Relaxed structures from a DFT study of Si on Sb's site at the intrinsic stacking fault on (111) in InSb (F-43m)

They can include metastable forms, forms that only their symmetry keeps from distorting, and reference structures, such as a clean host or a free molecule. Many lattices were held, and may come from another functional. Learned potentials proposed many of the starting structures, and made any amorphous part.

A periodic cell with the fault and a point defect at one site (60 In, 59 Sb and 1 Si atoms, charge -1), relaxed in r2SCAN:
120
Lattice="13.928 -8.0413 0 0 16.0826 0 0 0 18.9736" pbc="T T T"
In 0.001 0.001 0
In 4.641 0.001 0
In 2.321 4.02 0
Sb 6.964 -4.019 2.832
Sb 11.615 -4.025 2.84
Sb 0.001 0.001 2.841
Sb 4.641 0.001 2.841
Sb 9.284 -0.001 2.832
Sb 2.321 4.019 2.841
Sb 6.954 4.016 2.84
Sb 11.606 4.022 2.832
Sb 0.001 8.041 2.832
Sb 4.641 8.041 2.831
Sb 9.286 8.041 2.832
Sb 2.321 12.073 2.84
In 9.287 -5.36 3.782
In 2.321 -1.33 3.811
In 6.962 -1.339 3.789
In 11.607 -1.341 3.782
In 0.008 2.676 3.811
In 4.634 2.676 3.812
In 9.284 2.681 3.782
In 2.321 6.7 3.789
In 6.963 6.7 3.782
In 11.608 6.702 3.789
In 0.001 10.724 3.782
In 4.641 10.723 3.782
Sb 9.289 -5.364 6.626
Sb 6.957 -1.337 6.63
Sb 11.611 -1.342 6.626
Sb 9.279 2.678 6.625
Sb 2.321 6.695 6.631
Sb 6.958 6.698 6.625
Sb 11.613 6.705 6.631
Sb -0.001 10.728 6.626
Sb 4.643 10.728 6.625
Sb 2.321 -1.294 6.65
Sb 0.039 2.658 6.65
Sb 4.602 2.657 6.651
In 11.621 -6.691 7.586
In 4.627 -2.671 7.586
In 9.283 -2.678 7.571
In 6.948 1.35 7.586
In 11.606 1.341 7.575
In -0.001 5.344 7.586
In 4.642 5.343 7.586
In 9.288 5.363 7.571
In 2.322 9.379 7.571
In 6.964 9.381 7.575
In 0.015 13.411 7.586
In 2.321 1.34 7.804
Sb 11.651 -6.683 10.439
Sb 9.286 -2.682 10.426
Sb 4.602 -2.65 10.439
Si 2.32 1.34 10.432
Sb 11.605 1.34 10.431
Sb 6.916 1.358 10.439
Sb 0.006 5.311 10.439
Sb 4.634 5.312 10.439
Sb 9.281 5.359 10.426
Sb 2.319 9.384 10.426
Sb 6.962 9.382 10.431
Sb 0.038 13.433 10.439
In 6.952 -1.336 11.349
In 2.32 -1.129 11.305
In 0.181 2.573 11.305
In 4.457 2.574 11.304
In 2.319 6.689 11.349
In 11.613 6.705 11.349
In 9.306 -5.371 11.367
In 11.624 -1.355 11.366
In 9.261 2.67 11.367
In 6.943 6.687 11.367
In 0.001 10.746 11.367
In 4.637 10.745 11.366
Sb 9.291 -5.363 14.228
Sb 2.321 -1.322 14.185
Sb 6.964 -1.34 14.216
Sb 11.612 -1.343 14.227
Sb 0.015 2.672 14.186
Sb 4.628 2.672 14.185
Sb 9.279 2.678 14.227
Sb 2.321 6.702 14.216
Sb 6.958 6.697 14.227
Sb 11.607 6.702 14.216
Sb 0 10.729 14.227
Sb 4.643 10.729 14.227
In 11.629 -6.695 15.159
In 4.628 -2.663 15.159
In 9.284 -2.678 15.169
In 2.323 1.341 15.183
In 6.942 1.345 15.159
In 11.606 1.341 15.169
In 0.007 5.341 15.159
In 4.635 5.34 15.159
In 9.288 5.363 15.169
In 2.322 9.381 15.169
In 6.964 9.381 15.168
In 0.015 13.419 15.159
Sb 11.611 -6.702 18.01
Sb 4.64 -2.676 18.01
Sb 9.288 -2.682 18.017
Sb 2.321 1.341 18.028
Sb 6.959 1.34 18.01
Sb 11.606 1.34 18.016
Sb 0.002 5.357 18.01
Sb 4.639 5.357 18.01
Sb 9.281 5.359 18.018
Sb 2.321 9.385 18.017
Sb 6.963 9.382 18.016
Sb 0.001 13.407 18.01
In 6.961 -4.017 18.962
In 11.611 -4.023 18.969
In 9.281 0.001 18.962
In 6.958 4.018 18.97
In 11.609 4.024 18.962
In 0.001 8.038 18.962
In 4.641 8.038 18.962
In 9.289 8.043 18.962
In 2.321 12.068 18.969

A periodic cell with the fault and a point defect at one site (60 In, 59 Sb and 1 Si atoms, charge -1), relaxed in r2SCAN:
120
Lattice="13.928 -8.0413 0 0 16.0826 0 0 0 18.9736" pbc="T T T"
Sb 6.962 -4.018 2.83
Sb 11.608 -4.021 2.829
Sb 0.004 0.003 2.819
Sb 4.642 0.002 2.826
Sb 9.28 0.003 2.82
Sb 2.322 4.02 2.826
Sb 6.962 4.02 2.826
Sb 11.603 4.02 2.829
Sb 0.001 8.04 2.83
Sb 4.642 8.036 2.82
Sb 9.283 8.04 2.829
Sb 2.321 12.064 2.829
In 9.285 -5.361 3.775
In 2.322 -1.336 3.78
In 6.962 -1.335 3.781
In 11.602 -1.338 3.773
In 0.004 2.68 3.781
In 4.642 2.681 3.78
In 9.28 2.68 3.781
In 2.324 6.698 3.781
In 6.96 6.698 3.781
In 11.61 6.704 3.773
In -0.001 10.722 3.776
In 4.642 10.717 3.773
Sb 9.283 -5.361 6.622
Sb 2.321 -1.333 6.627
Sb 6.961 -1.333 6.627
Sb 11.605 -1.339 6.62
Sb 0.006 2.678 6.627
Sb 4.642 2.681 6.623
Sb 9.276 2.678 6.628
Sb 13.927 2.68 6.622
Sb 2.325 6.696 6.627
Sb 6.957 6.696 6.627
Sb 11.607 6.702 6.62
Sb 4.642 10.721 6.62
In 11.608 -6.699 7.578
In 4.641 -2.68 7.58
In 9.282 -2.678 7.578
In 2.329 1.346 7.602
In 6.954 1.345 7.604
In 11.602 1.342 7.578
In -0.001 5.361 7.58
In 4.641 5.352 7.604
In 9.285 5.362 7.58
In 2.321 9.379 7.578
In 6.963 9.378 7.578
In 0.001 13.403 7.578
Sb 11.61 -6.699 10.432
Sb 4.641 -2.674 10.433
Sb 9.278 -2.678 10.432
Sb 11.6 1.342 10.432
Sb 0.004 5.357 10.433
Sb 9.277 5.357 10.433
Sb 2.319 9.376 10.432
Sb 6.962 9.376 10.432
Sb 0.003 13.406 10.432
Sb 2.358 1.362 10.452
Sb 6.924 1.363 10.454
Sb 4.641 5.316 10.453
In 2.32 -1.323 11.393
In 6.962 -1.323 11.393
In 11.607 -1.344 11.379
In 0.013 2.672 11.392
In 9.269 2.671 11.393
In 13.925 2.681 11.382
In 2.335 6.692 11.393
In 6.946 6.692 11.393
In 11.6 6.698 11.38
In 4.639 10.725 11.379
In 9.284 10.721 11.382
In 4.639 2.679 11.603
Sb 9.285 -5.36 14.238
Sb 2.33 -1.289 14.246
Sb 6.956 -1.291 14.246
Sb 11.605 -1.338 14.235
Sb 0.047 2.663 14.246
Si 4.644 2.681 14.232
Sb 9.239 2.664 14.247
Sb 2.36 6.67 14.246
Sb 6.926 6.67 14.247
Sb 11.609 6.703 14.236
Sb 0 10.722 14.238
Sb 4.642 10.72 14.235
In 2.507 1.449 15.103
In 6.78 1.447 15.101
In 4.644 5.148 15.102
In 11.629 -6.689 15.167
In 4.643 -2.668 15.154
In 9.266 -2.664 15.168
In 11.585 1.352 15.168
In 0.01 5.356 15.154
In 9.277 5.357 15.155
In 2.324 9.357 15.168
In 6.962 9.358 15.168
In 0.022 13.417 15.167
Sb 11.608 -6.701 18.016
Sb 4.641 -2.668 18.008
Sb 9.284 -2.678 18.017
Sb 2.33 1.346 17.969
Sb 6.955 1.345 17.969
Sb 11.604 1.34 18.017
Sb 0.01 5.354 18.008
Sb 4.642 5.351 17.969
Sb 9.274 5.355 18.009
Sb 2.322 9.38 18.017
Sb 6.962 9.38 18.017
Sb 0 13.404 18.016
In 0.019 0.012 18.943
In 9.265 0.012 18.944
In 4.642 8.018 18.944
In 6.957 -4.017 18.957
In 11.612 -4.017 18.957
In 4.643 0.022 18.954
In 2.34 4.01 18.954
In 6.944 4.009 18.954
In 11.6 4.025 18.957
In -0.001 8.034 18.957
In 9.285 8.035 18.957
In 2.327 12.066 18.957

A periodic cell with the fault and a point defect at one site (60 In, 59 Sb and 1 Si atoms, charge -1), relaxed in r2SCAN:
120
Lattice="13.928 -8.0413 0 0 16.0826 0 0 0 18.9736" pbc="T T T"
In 0.002 0.002 0.006
In 4.642 0.009 0.026
In 9.283 0.002 0.006
In 2.329 4.017 0.026
In 6.956 4.016 0.026
In 4.642 8.039 0.007
Sb 6.962 -4.018 2.837
Sb 11.609 -4.02 2.837
Sb 0.012 0.007 2.844
Sb 9.272 0.007 2.844
Sb 11.603 4.021 2.837
Sb 0.001 8.039 2.837
Sb 4.642 8.027 2.845
Sb 9.283 8.039 2.837
Sb 2.322 12.065 2.837
Sb 4.642 0.047 2.863
Sb 2.361 3.998 2.863
Sb 6.923 3.997 2.863
In 9.285 -5.36 3.782
In 2.342 -1.336 3.793
In 6.943 -1.336 3.793
In 11.597 -1.334 3.777
In 0.013 2.697 3.793
In 9.271 2.697 3.792
In 2.314 6.681 3.793
In 6.971 6.682 3.793
In 11.615 6.707 3.777
In -0.001 10.722 3.782
In 4.642 10.711 3.777
In 4.641 2.681 4.009
Sb 9.284 -5.36 6.627
Sb 2.327 -1.291 6.634
Sb 6.957 -1.291 6.634
Sb 11.607 -1.34 6.621
Sb 0.046 2.662 6.635
Si 4.643 2.681 6.627
Sb 9.24 2.662 6.634
Sb 2.36 6.671 6.635
Sb 6.925 6.671 6.634
Sb 11.607 6.702 6.621
Sb 0 10.722 6.626
Sb 4.643 10.722 6.622
In 4.643 -2.667 7.544
In 2.504 1.446 7.496
In 6.783 1.447 7.495
In 4.643 5.151 7.495
In 0.012 5.355 7.544
In 9.275 5.355 7.543
In 11.628 -6.691 7.56
In 9.268 -2.665 7.559
In 11.585 1.349 7.56
In 2.325 9.36 7.56
In 6.961 9.359 7.561
In 0.018 13.417 7.56
Sb 11.612 -6.699 10.42
Sb 4.642 -2.679 10.409
Sb 9.279 -2.677 10.42
Sb 2.335 1.349 10.378
Sb 6.948 1.349 10.377
Sb 11.6 1.343 10.421
Sb 4.642 5.343 10.377
Sb 0.001 5.361 10.41
Sb 9.283 5.36 10.409
Sb 2.321 9.375 10.42
Sb 6.963 9.376 10.421
Sb 0.004 13.406 10.42
In 9.285 -5.361 11.368
In 2.327 -1.319 11.357
In 6.956 -1.319 11.358
In 11.608 -1.343 11.367
In 0.021 2.676 11.357
In 4.641 2.68 11.381
In 9.262 2.674 11.357
In 2.336 6.685 11.358
In 6.947 6.685 11.357
In 11.601 6.698 11.368
In -0.001 10.722 11.368
In 4.641 10.725 11.368
Sb 9.285 -5.36 14.228
Sb 2.322 -1.335 14.22
Sb 6.963 -1.335 14.221
Sb 11.611 -1.342 14.228
Sb 0.005 2.679 14.221
Sb 4.643 2.681 14.238
Sb 9.28 2.68 14.22
Sb 2.325 6.699 14.221
Sb 6.96 6.698 14.22
Sb 11.603 6.7 14.228
Sb 0 10.722 14.227
Sb 4.643 10.727 14.228
In 11.61 -6.699 15.174
In 4.642 -2.672 15.18
In 9.284 -2.676 15.175
In 2.324 1.342 15.185
In 6.963 1.341 15.186
In 11.602 1.342 15.174
In 0.006 5.357 15.18
In 4.642 5.361 15.186
In 9.28 5.358 15.18
In 2.324 9.379 15.175
In 6.963 9.378 15.175
In 0.002 13.405 15.174
Sb 11.608 -6.702 18.02
Sb 4.642 -2.67 18.028
Sb 9.285 -2.678 18.02
Sb 2.323 1.341 18.029
Sb 6.962 1.341 18.029
Sb 11.604 1.34 18.02
Sb 0.009 5.356 18.028
Sb 4.642 5.359 18.03
Sb 9.275 5.356 18.028
Sb 2.323 9.38 18.021
Sb 6.962 9.38 18.02
Sb 0 13.405 18.02
In 6.962 -4.02 18.97
In 11.607 -4.019 18.97
In 11.605 4.022 18.97
In -0.001 8.04 18.97
In 9.285 8.04 18.97
In 2.322 12.063 18.97

A periodic cell with the fault and a point defect at one site (60 In, 59 Sb and 1 Si atoms, charge -1), relaxed in r2SCAN:
120
Lattice="13.928 -8.0413 0 0 16.0826 0 0 0 18.9736" pbc="T T T"
Sb 6.963 -4.019 2.829
Sb 11.617 -4.027 2.821
Sb 0.007 0.004 2.778
Sb 4.634 0.005 2.778
Sb 9.282 -0.001 2.829
Sb 2.321 4.011 2.778
Sb 6.953 4.015 2.821
Sb 11.606 4.023 2.828
Sb 0 8.04 2.829
Sb 4.64 8.039 2.829
Sb 9.287 8.041 2.828
Sb 2.32 12.075 2.821
In 9.291 -5.357 3.768
In 2.322 -1.317 3.763
In 6.943 -1.329 3.756
In 11.606 -1.347 3.768
In 0.02 2.669 3.763
In 4.623 2.669 3.763
In 9.279 2.684 3.768
In 2.32 6.677 3.756
In 6.963 6.694 3.768
In 11.626 6.713 3.756
In 0.006 10.726 3.768
In 4.635 10.725 3.768
Sb 9.286 -5.361 6.617
Sb 2.32 -1.338 6.613
Sb 6.956 -1.337 6.609
Sb 11.607 -1.342 6.617
Sb 0.001 2.679 6.613
Sb 4.64 2.679 6.612
Sb 9.281 2.681 6.617
Sb 2.32 6.694 6.609
Sb 6.962 6.698 6.617
Sb 11.612 6.705 6.609
Sb 0 10.723 6.617
Sb 4.641 10.724 6.617
In 11.61 -6.7 7.574
In 4.638 -2.676 7.575
In 9.279 -2.677 7.566
In 2.321 1.341 7.574
In 6.958 1.341 7.574
In 11.605 1.341 7.568
In 0.001 5.356 7.575
In 4.64 5.357 7.574
In 9.29 5.364 7.567
In 2.321 9.376 7.566
In 6.963 9.381 7.568
In 0.002 13.405 7.574
Sb 11.612 -6.699 10.432
Sb 4.636 -2.677 10.432
Sb 9.28 -2.679 10.425
Sb 2.32 1.341 10.428
Sb 6.956 1.343 10.432
Sb 11.606 1.34 10.425
Sb -0.001 5.354 10.432
Sb 4.64 5.354 10.432
Sb 9.287 5.362 10.425
Sb 2.319 9.377 10.425
Sb 6.963 9.382 10.425
Sb 0.004 13.407 10.432
In 9.286 -5.361 11.383
In 2.32 -1.331 11.408
In 6.96 -1.339 11.392
In 11.604 -1.343 11.383
In 0.006 2.676 11.409
In 4.634 2.676 11.41
In 9.282 2.68 11.383
In 2.32 6.698 11.392
In 6.961 6.7 11.383
In 11.606 6.701 11.392
In -0.001 10.724 11.383
In 4.638 10.722 11.383
Sb 9.286 -5.36 14.238
Sb 6.951 -1.332 14.244
Sb 11.606 -1.343 14.238
Sb 9.282 2.682 14.237
Sb 2.321 6.686 14.244
Sb 6.963 6.698 14.237
Sb 11.62 6.71 14.245
Sb 0.001 10.723 14.238
Sb 4.64 10.724 14.237
Sb 2.321 -1.295 14.26
Sb 0.039 2.658 14.26
Sb 4.602 2.657 14.261
In 11.62 -6.683 15.194
In 9.275 -2.674 15.18
In 13.92 -2.7 15.194
In 11.605 1.341 15.183
In 6.95 1.358 15.194
In 4.65 5.34 15.194
In 9.296 5.368 15.18
In 2.321 9.371 15.18
In 6.963 9.381 15.183
In 0.021 13.405 15.194
In 4.622 13.406 15.194
In 2.32 1.34 15.404
Sb 11.651 -6.719 18.036
Sb 9.283 -2.68 18.024
Sb 4.634 -2.633 18.036
Si 2.321 1.339 18.021
Sb 6.917 1.322 18.035
Sb 11.605 1.34 18.027
Sb 0.037 5.329 18.036
Sb 4.604 5.33 18.035
Sb 9.285 5.361 18.025
Sb 2.32 9.38 18.025
Sb 6.962 9.381 18.027
Sb 0.007 13.451 18.036
In 11.616 -4.026 18.943
In 0.183 0.106 18.887
In 4.458 0.105 18.887
In 2.321 3.808 18.887
In 6.953 4.014 18.943
In 2.321 12.074 18.944
In 6.945 -4.006 18.956
In 9.263 0.009 18.956
In 11.625 4.035 18.955
In 0.002 8.017 18.956
In 4.639 8.018 18.956
In 9.306 8.051 18.955

A periodic cell with the fault and a point defect at one site (60 In, 59 Sb and 1 Si atoms, charge -1), relaxed in r2SCAN:
120
Lattice="13.928 -8.0413 0 0 16.0826 0 0 0 18.9736" pbc="T T T"
In 11.599 -4.04 0.008
In 4.629 0.016 0.009
In 2.328 4.002 0.008
In 11.627 4.025 0.008
In 9.298 8.058 0.008
In 2.3 12.066 0.008
In 0.001 0.001 0.22
Sb 11.644 -4.051 2.847
Sb 6.963 -4.02 2.835
Si 0 0 2.835
Sb 4.595 -0.018 2.847
Sb 9.284 0.001 2.838
Sb 2.282 3.99 2.847
Sb 6.964 4.022 2.835
Sb 11.614 4.07 2.847
Sb -0.001 8.041 2.835
Sb 4.641 8.042 2.838
Sb 9.33 8.024 2.847
Sb 2.313 12.111 2.847
In 2.138 -1.234 3.702
In 0 2.469 3.7
In 11.789 6.808 3.698
In 9.296 -5.366 3.754
In 11.608 -1.364 3.766
In 6.941 -1.33 3.766
In 4.632 2.675 3.753
In 9.304 2.695 3.766
In 2.318 6.678 3.766
In 6.985 6.711 3.767
In 0 10.734 3.754
In 4.623 10.737 3.766
Sb 9.296 -5.367 6.608
Sb 2.313 -1.335 6.569
Sb 6.962 -1.341 6.615
Sb 11.607 -1.341 6.615
Sb -0.001 2.671 6.568
Sb 4.631 2.675 6.608
Sb 9.285 2.683 6.615
Sb 2.319 6.7 6.615
Sb 6.965 6.701 6.616
Sb 11.614 6.706 6.567
Sb -0.001 10.735 6.608
Sb 4.641 10.724 6.615
In 4.624 -2.669 7.548
In 0 5.338 7.548
In 9.305 5.373 7.548
In 11.626 -6.712 7.558
In 9.285 -2.687 7.56
In 2.302 1.33 7.558
In 6.957 1.344 7.56
In 11.612 1.344 7.56
In 4.642 5.354 7.56
In 2.314 9.386 7.56
In 6.97 9.386 7.56
In -0.001 13.425 7.558
Sb 11.607 -6.702 10.419
Sb 4.636 -2.677 10.412
Sb 9.282 -2.682 10.421
Sb 2.318 1.339 10.419
Sb 6.962 1.343 10.421
Sb 11.608 1.34 10.421
Sb -0.001 5.355 10.412
Sb 4.643 5.359 10.421
Sb 9.29 5.364 10.412
Sb 13.926 5.363 10.419
Sb 2.317 9.381 10.421
Sb 6.964 9.385 10.421
In 9.288 -5.364 11.382
In 13.926 -5.363 11.381
In 2.317 -1.339 11.381
In 6.958 -1.34 11.373
In 11.607 -1.344 11.373
In 4.636 2.678 11.382
In 9.286 2.684 11.373
In 13.926 2.686 11.382
In 2.318 6.698 11.374
In 6.966 6.701 11.373
In 11.607 6.702 11.382
In 4.639 10.725 11.373
Sb 9.293 -5.365 14.24
Sb 2.318 -1.338 14.237
Sb 6.962 -1.341 14.231
Sb 11.609 -1.341 14.231
Sb -0.001 2.678 14.237
Sb 4.634 2.677 14.24
Sb 9.284 2.684 14.231
Sb 2.318 6.701 14.231
Sb 6.966 6.7 14.231
Sb 11.609 6.704 14.238
Sb 0 10.732 14.24
Sb 4.642 10.725 14.231
In 11.614 -6.704 15.212
In 4.639 -2.677 15.191
In 9.286 -2.68 15.183
In 2.314 1.337 15.21
In 6.963 1.341 15.183
In 11.607 1.342 15.183
In 0 5.357 15.191
In 4.642 5.361 15.183
In 9.289 5.364 15.191
In 2.321 9.383 15.183
In 6.965 9.383 15.183
In 0 13.412 15.212
Sb 4.629 -2.673 18.033
Sb 9.286 -2.682 18.026
Sb 6.961 1.341 18.026
Sb 11.607 1.343 18.026
Sb -0.001 5.346 18.033
Sb 4.641 5.359 18.026
Sb 9.297 5.369 18.033
Sb 2.319 9.384 18.026
Sb 6.966 9.382 18.026
Sb 11.646 -6.724 18.051
Sb 2.282 1.318 18.05
Sb -0.001 13.448 18.051
In 6.954 -4.015 18.966
In 9.285 0.001 18.971
In 6.973 4.027 18.966
In 0 8.031 18.966
In 4.643 8.042 18.971
